Relaxed point defects in CdZn4Se5 (I-4)

Each is one defect in a periodic cell, named by the atoms that it adds and removes. Nearby atoms may have rearranged, and its site needn't be the most stable one. Unless it was free, the lattice is the bulk crystal's, which may come from another functional.

Se in place of one Zn atom (Cd5Se26Zn19, charge +1, atomic moments summing to 0.7 μB), relaxed in r2SCAN+rVV10:
50
Lattice="0 9.0501 -5.7372 9.0501 0 -5.7372 -4.525 -4.525 -8.6058" pbc="T T T"
Zn 1.77 3.626 -17.199
Se 4.359 0.143 -15.906
Se 2.643 5.483 -15.876
Se 0.925 1.915 -15.691
Zn 2.668 0.962 -14.302
Zn -0.91 2.763 -14.342
Cd 4.552 4.527 -14.332
Se 1.907 -0.965 -13.022
Se -1.889 0.972 -13.018
Se 0.018 4.52 -12.899
Se 3.551 2.643 -12.803
Se 5.502 6.432 -12.814
Se 5.441 -2.806 -12.642
Cd 0.044 0.096 -11.505
Zn 5.399 1.768 -11.491
Zn -3.574 1.868 -11.532
Zn 7.278 5.417 -11.49
Zn 3.648 7.269 -11.482
Cd 8.988 8.983 -11.511
Zn 3.565 -1.71 -11.417
Zn 1.787 3.636 -11.446
Zn -1.64 5.415 -11.372
Se 6.393 3.566 -10.182
Se -2.591 3.571 -10.116
Se 2.633 5.507 -10.143
Se -0.776 -1.989 -10.036
Se 4.541 0.014 -10.026
Se 0.985 1.919 -9.913
Se 8.063 7.127 -9.928
Se -2.946 -1.35 -8.883
Zn 8.106 2.764 -8.67
Zn 6.306 -0.89 -8.586
Zn 2.777 0.912 -8.596
Zn -0.874 2.756 -8.576
Cd 4.518 4.518 -8.611
Zn 0.922 6.3 -8.6
Zn 1.021 -2.777 -8.508
Se -1.901 0.993 -7.258
Se 7.15 1.004 -7.284
Se 1.898 8.099 -7.259
Se 1.925 -0.932 -7.25
Se 0.018 4.542 -7.162
Se 3.562 2.634 -7.058
Cd 0.008 0.031 -5.738
Zn 5.413 1.769 -5.749
Zn 1.775 3.627 -5.73
Se 4.551 -0.011 -4.318
Se -0.933 -1.857 -4.171
Se 0.973 1.924 -4.182
Zn 2.75 0.834 -2.927

Cd in place of one Se atom (Cd6Se24Zn20, charge -3, atomic moments summing to 0.5 μB), relaxed in r2SCAN+rVV10:
50
Lattice="0 9.0501 -5.7372 9.0501 0 -5.7372 -4.525 -4.525 -8.6058" pbc="T T T"
Zn 1.812 3.606 -17.276
Se 4.436 0.142 -16.01
Se 2.506 5.421 -15.805
Se 0.946 1.897 -15.741
Zn 2.746 0.878 -14.418
Cd 4.535 4.503 -14.429
Zn -0.864 2.801 -14.338
Cd 4.534 -3.616 -14.107
Se 1.775 -0.92 -13.11
Se -1.927 1.008 -13.028
Se 3.623 2.564 -12.853
Se 5.471 6.401 -12.851
Se 0.137 4.423 -12.801
Zn 3.5 -2.215 -11.84
Zn -3.71 1.963 -11.629
Cd 0.011 0.098 -11.509
Zn 5.446 1.615 -11.506
Zn 7.309 5.519 -11.452
Zn 3.628 7.241 -11.495
Zn 1.92 3.561 -11.42
Zn -1.596 5.354 -11.305
Se 6.388 3.546 -10.263
Se 8.124 7.418 -10.154
Se -0.842 -1.877 -10.064
Se 4.409 -0.106 -10.099
Se -2.545 3.469 -10.063
Se 2.653 5.494 -10.087
Se 0.989 1.9 -9.892
Se -0.784 7.106 -9.679
Zn -3.077 -1.399 -9.061
Zn 6.25 -0.917 -8.699
Zn 8.049 2.766 -8.665
Zn 2.776 0.842 -8.594
Cd 4.568 4.449 -8.616
Zn 0.819 -2.809 -8.535
Zn -0.901 2.612 -8.455
Zn 1.082 6.379 -8.347
Se 7.044 0.97 -7.373
Se -1.954 0.731 -7.328
Se 1.855 -0.995 -7.231
Se 3.468 2.632 -7.066
Se 0.007 4.512 -7.125
Se 1.882 8.239 -7.056
Cd -3.092 -2.097 -6.621
Zn 5.372 1.788 -5.824
Cd -0.096 -0.091 -5.676
Zn 1.722 3.613 -5.657
Se 4.514 -0.007 -4.351
Se 0.939 1.854 -4.168
Zn 2.787 0.847 -2.833
